Relaxed structures from a DFT study of Si2H6 adsorbed on fluorinated α-Al2O3(0001), with 15.3 bridging F per nm²

They can include metastable forms and reference structures, such as a clean host or a free molecule. Learned potentials proposed many of the starting structures, and made any amorphous part.

The free adsorbate (6 H and 2 Si atoms), relaxed in r2SCAN+rVV10:
8
pbc="F F F"
Si -0.323 0.707 0.871
H -0.705 2.04 0.339
H -1.487 0.137 1.596
H 0.793 0.885 1.834
Si 0.323 -0.707 -0.871
H -0.792 -0.884 -1.834
H 0.704 -2.041 -0.34
H 1.487 -0.137 -1.594

A slab (42 Al, 42 F, 6 H, 42 O and 2 Si atoms), relaxed in r2SCAN+rVV10 with the first 28 atoms held:
134
Lattice="12.5758 0 0 -6.2879 10.891 0 0 0 27" pbc="T T F"
F 10.91 0.639 5
F 1.387 1.123 5.001
F 3.873 1.349 5.001
F 6.419 2.195 5.001
F 9.472 2.679 5
F -0.618 2.905 5
F 1.928 3.751 5
F 4.981 4.235 5
F 7.466 4.461 5
F -2.563 5.307 5
F 0.489 5.791 5
F 2.975 6.017 5
F 5.521 6.863 5
F -4.002 7.347 5
F -1.516 7.573 5
F 1.03 8.419 5.001
F 4.082 8.903 5
F 6.568 9.129 5
F -3.462 9.975 5
F -0.409 10.459 5
F 2.077 10.684 5
Al 5.391 1.038 5.824
Al 0.899 2.593 5.824
Al 8.984 4.149 5.824
Al 4.492 5.705 5.824
Al 0.001 7.261 5.824
Al -4.49 8.817 5.824
Al 3.594 10.373 5.824
Al 2.696 0.519 6.153
Al 10.78 2.074 6.152
Al 6.289 3.631 6.153
Al 1.797 5.186 6.152
Al -2.694 6.742 6.152
Al 5.39 8.298 6.152
Al 0.899 9.854 6.153
O 4.28 0.076 7.066
O 6.778 0.556 7.066
O 9.605 0.924 7.066
O -0.211 1.632 7.066
O 2.287 2.112 7.066
O 5.114 2.48 7.066
O 7.873 3.188 7.066
O 10.371 3.667 7.065
O 0.622 4.036 7.065
O 3.382 4.744 7.066
O 5.88 5.224 7.066
O 8.706 5.591 7.065
O -1.11 6.3 7.065
O 1.389 6.779 7.066
O 4.215 7.147 7.066
O 6.975 7.856 7.065
O -3.102 8.336 7.065
O -0.276 8.703 7.066
O 2.483 9.412 7.066
O 4.982 9.891 7.066
O -4.768 10.259 7.066
Al 0.001 0 7.881
Al 8.085 1.556 7.881
Al 3.594 3.112 7.881
Al -0.898 4.667 7.879
Al 7.187 6.224 7.88
Al 2.696 7.78 7.881
Al -1.795 9.336 7.881
Al 5.391 1.038 8.426
Al 0.9 2.593 8.425
Al 8.983 4.149 8.425
Al 4.492 5.705 8.426
Al 0.002 7.261 8.425
Al -4.491 8.818 8.425
Al 3.594 10.372 8.425
O 8.362 0.113 9.242
O 11.189 0.482 9.241
O 1.113 0.961 9.242
O 3.87 1.669 9.242
O 6.697 2.038 9.242
O 9.197 2.517 9.242
O -0.621 3.224 9.24
O 2.206 3.594 9.242
O 4.706 4.073 9.242
O 7.463 4.78 9.242
O -2.285 5.15 9.239
O 0.214 5.629 9.242
O 2.972 6.336 9.242
O 5.799 6.706 9.242
O 8.298 7.185 9.239
O -1.519 7.892 9.24
O 1.308 8.262 9.241
O 3.807 8.74 9.242
O 6.565 9.448 9.242
O -3.184 9.818 9.241
O -0.684 10.296 9.242
Al 2.696 0.519 10.163
Al 10.78 2.073 10.162
Al 6.289 3.631 10.164
Al 1.798 5.186 10.164
Al -2.695 6.743 10.154
Al 5.39 8.298 10.163
Al 0.899 9.854 10.163
Al 0.001 0 10.476
Al 8.085 1.556 10.477
Al 3.594 3.112 10.477
Al -0.896 4.665 10.474
Al 7.185 6.224 10.476
Al 2.695 7.779 10.477
Al -1.796 9.335 10.477
F 7.056 0.401 11.31
F 9.6 1.242 11.31
F -0.485 1.468 11.31
F 2.565 1.957 11.31
F 5.109 2.798 11.311
F 7.6 3.025 11.31
F -1.925 3.512 11.309
F 0.617 4.353 11.31
F 3.108 4.58 11.311
F 6.16 5.069 11.312
F 8.704 5.912 11.305
F -1.387 6.133 11.309
F 1.666 6.625 11.311
F 4.21 7.466 11.311
F 6.702 7.693 11.31
F -2.828 8.178 11.306
F -0.28 9.02 11.309
F 2.21 9.248 11.31
F 5.26 9.736 11.31
F -4.772 10.577 11.31
F -2.282 10.803 11.311
H 9.193 4.316 13.558
H -1.32 7.728 13.693
H -0.207 5.622 14.077
H 8.113 6.349 14.283
Si 9.226 5.404 14.565
Si -1.288 6.523 14.557
H 9 4.805 15.906
H -0.956 6.953 15.94

A slab (42 Al, 42 F, 6 H, 42 O and 2 Si atoms), relaxed in r2SCAN+rVV10 with the first 28 atoms held:
134
Lattice="12.5758 0 0 -6.2879 10.891 0 0 0 27" pbc="T T F"
F 10.91 0.639 5
F 1.387 1.123 5.001
F 3.873 1.349 5.001
F 6.419 2.195 5.001
F 9.472 2.679 5
F -0.618 2.905 5
F 1.928 3.751 5
F 4.981 4.235 5
F 7.466 4.461 5
F -2.563 5.307 5
F 0.489 5.791 5
F 2.975 6.017 5
F 5.521 6.863 5
F -4.002 7.347 5
F -1.516 7.573 5
F 1.03 8.419 5.001
F 4.082 8.903 5
F 6.568 9.129 5
F -3.462 9.975 5
F -0.409 10.459 5
F 2.077 10.684 5
Al 5.391 1.038 5.824
Al 0.899 2.593 5.824
Al 8.984 4.149 5.824
Al 4.492 5.705 5.824
Al 0.001 7.261 5.824
Al -4.49 8.817 5.824
Al 3.594 10.373 5.824
Al 2.696 0.519 6.153
Al 10.78 2.075 6.153
Al 6.289 3.631 6.153
Al 1.797 5.186 6.153
Al -2.694 6.742 6.153
Al 5.391 8.298 6.152
Al 0.899 9.854 6.153
O 4.28 0.076 7.066
O 6.778 0.556 7.066
O 9.605 0.924 7.066
O -0.212 1.632 7.066
O 2.287 2.112 7.066
O 5.114 2.48 7.066
O 7.873 3.188 7.066
O 10.371 3.668 7.066
O 0.622 4.036 7.066
O 3.382 4.744 7.066
O 5.88 5.224 7.066
O 8.706 5.592 7.066
O -1.11 6.3 7.066
O 1.389 6.78 7.066
O 4.215 7.147 7.066
O 6.975 7.855 7.066
O -3.103 8.335 7.066
O -0.276 8.704 7.066
O 2.483 9.412 7.066
O 4.982 9.891 7.066
O -4.768 10.259 7.066
Al 0.001 0 7.881
Al 8.085 1.556 7.881
Al 3.594 3.112 7.882
Al -0.897 4.668 7.881
Al 7.187 6.224 7.882
Al 2.696 7.779 7.881
Al -1.796 9.335 7.881
Al 5.391 1.038 8.426
Al 0.899 2.594 8.425
Al 8.984 4.149 8.426
Al 4.492 5.705 8.426
Al 0.001 7.261 8.426
Al -4.491 8.816 8.426
Al 3.594 10.372 8.426
O 8.362 0.113 9.241
O 11.188 0.482 9.242
O 1.112 0.961 9.241
O 3.87 1.669 9.241
O 6.698 2.039 9.241
O 9.198 2.518 9.242
O -0.621 3.225 9.242
O 2.205 3.594 9.242
O 4.706 4.072 9.243
O 7.464 4.78 9.242
O -2.286 5.15 9.242
O 0.214 5.629 9.242
O 2.972 6.337 9.241
O 5.799 6.705 9.243
O 8.299 7.184 9.243
O -1.52 7.892 9.243
O 1.308 8.262 9.242
O 3.808 8.74 9.242
O 6.565 9.447 9.242
O -3.184 9.817 9.242
O -0.684 10.297 9.242
Al 2.694 0.519 10.16
Al 10.781 2.075 10.164
Al 6.29 3.63 10.162
Al 1.797 5.187 10.162
Al -2.694 6.743 10.165
Al 5.39 8.297 10.164
Al 0.9 9.854 10.163
Al 0.001 -0.001 10.477
Al 8.087 1.557 10.475
Al 3.593 3.112 10.478
Al -0.897 4.668 10.477
Al 7.186 6.223 10.477
Al 2.696 7.78 10.476
Al -1.795 9.336 10.477
F 7.058 0.402 11.308
F 9.601 1.243 11.311
F -0.484 1.468 11.311
F 2.562 1.956 11.308
F 5.11 2.791 11.309
F 7.599 3.023 11.312
F -1.925 3.513 11.312
F 0.618 4.355 11.311
F 3.11 4.585 11.306
F 6.158 5.066 11.311
F 8.701 5.91 11.312
F -1.383 6.136 11.312
F 1.666 6.625 11.31
F 4.21 7.466 11.311
F 6.7 7.691 11.312
F -2.824 8.181 11.312
F -0.281 9.022 11.31
F 2.21 9.248 11.311
F 5.26 9.736 11.312
F -4.772 10.578 11.31
F -2.283 10.808 11.308
H 5.688 0.016 13.586
H 3.493 3.203 13.662
H 5.776 3.448 14.398
H -2.841 10.658 14.447
Si 4.754 0.442 14.656
Si 4.486 2.767 14.675
H 5.308 0.001 15.962
H 3.996 3.201 16.008

A slab (42 Al, 42 F, 6 H, 42 O and 2 Si atoms), relaxed in r2SCAN+rVV10 with the first 28 atoms held:
134
Lattice="12.5758 0 0 -6.2879 10.891 0 0 0 27" pbc="T T F"
F 10.91 0.639 5
F 1.387 1.123 5.001
F 3.873 1.349 5.001
F 6.419 2.195 5.001
F 9.472 2.679 5
F -0.618 2.905 5
F 1.928 3.751 5
F 4.981 4.235 5
F 7.466 4.461 5
F -2.563 5.307 5
F 0.489 5.791 5
F 2.975 6.017 5
F 5.521 6.863 5
F -4.002 7.347 5
F -1.516 7.573 5
F 1.03 8.419 5.001
F 4.082 8.903 5
F 6.568 9.129 5
F -3.462 9.975 5
F -0.409 10.459 5
F 2.077 10.684 5
Al 5.391 1.038 5.824
Al 0.899 2.593 5.824
Al 8.984 4.149 5.824
Al 4.492 5.705 5.824
Al 0.001 7.261 5.824
Al -4.49 8.817 5.824
Al 3.594 10.373 5.824
Al 2.696 0.519 6.153
Al 10.78 2.075 6.152
Al 6.289 3.631 6.153
Al 1.797 5.186 6.152
Al -2.694 6.742 6.152
Al 5.391 8.298 6.152
Al 0.899 9.854 6.153
O 4.28 0.076 7.066
O 6.778 0.556 7.066
O 9.605 0.924 7.066
O -0.211 1.632 7.066
O 2.287 2.112 7.066
O 5.113 2.48 7.066
O 7.873 3.188 7.066
O 10.371 3.668 7.066
O 0.622 4.036 7.066
O 3.381 4.744 7.066
O 5.88 5.224 7.066
O 8.707 5.591 7.065
O -1.11 6.3 7.066
O 1.389 6.779 7.066
O 4.215 7.147 7.066
O 6.975 7.856 7.065
O -3.103 8.336 7.066
O -0.276 8.703 7.066
O 2.483 9.412 7.066
O 4.982 9.891 7.066
O -4.767 10.259 7.066
Al 0.001 0 7.882
Al 8.086 1.556 7.881
Al 3.594 3.112 7.881
Al -0.897 4.667 7.881
Al 7.187 6.224 7.881
Al 2.696 7.779 7.881
Al -1.795 9.335 7.88
Al 5.39 1.038 8.426
Al 0.899 2.593 8.426
Al 8.983 4.149 8.425
Al 4.492 5.705 8.426
Al 0.001 7.26 8.425
Al -4.491 8.817 8.426
Al 3.595 10.372 8.426
O 8.362 0.113 9.241
O 11.189 0.482 9.242
O 1.113 0.961 9.243
O 3.87 1.668 9.243
O 6.697 2.038 9.242
O 9.197 2.517 9.242
O -0.621 3.224 9.242
O 2.206 3.594 9.243
O 4.705 4.073 9.241
O 7.463 4.78 9.241
O -2.286 5.149 9.241
O 0.214 5.629 9.242
O 2.972 6.336 9.242
O 5.799 6.706 9.242
O 8.298 7.184 9.24
O -1.519 7.891 9.241
O 1.308 8.261 9.241
O 3.807 8.74 9.242
O 6.565 9.448 9.242
O -3.183 9.818 9.241
O -0.684 10.296 9.242
Al 2.696 0.518 10.164
Al 10.78 2.075 10.164
Al 6.289 3.631 10.162
Al 1.797 5.186 10.164
Al -2.695 6.74 10.161
Al 5.391 8.298 10.164
Al 0.901 9.854 10.16
Al 0.001 0 10.477
Al 8.086 1.556 10.476
Al 3.593 3.112 10.477
Al -0.898 4.668 10.477
Al 7.187 6.223 10.476
Al 2.696 7.779 10.477
Al -1.796 9.332 10.474
F 7.058 0.399 11.309
F 9.6 1.242 11.311
F -0.485 1.469 11.311
F 2.568 1.955 11.313
F 5.109 2.801 11.308
F 7.599 3.024 11.311
F -1.926 3.513 11.311
F 0.617 4.355 11.312
F 3.108 4.58 11.311
F 6.158 5.069 11.31
F 8.701 5.908 11.309
F -1.384 6.137 11.31
F 1.666 6.625 11.311
F 4.21 7.466 11.311
F 6.702 7.692 11.31
F -2.832 8.18 11.303
F -0.28 9.023 11.308
F 2.21 9.248 11.31
F 5.26 9.736 11.311
F -4.772 10.578 11.312
F -2.281 10.798 11.315
H 5.526 1.251 13.476
H -1.605 8.396 13.694
H 0.616 9.012 14.41
H 3.394 0.708 14.467
Si 4.865 0.559 14.609
Si -0.834 9.187 14.685
H 5.287 1.219 15.872
H -1.129 8.644 16.036
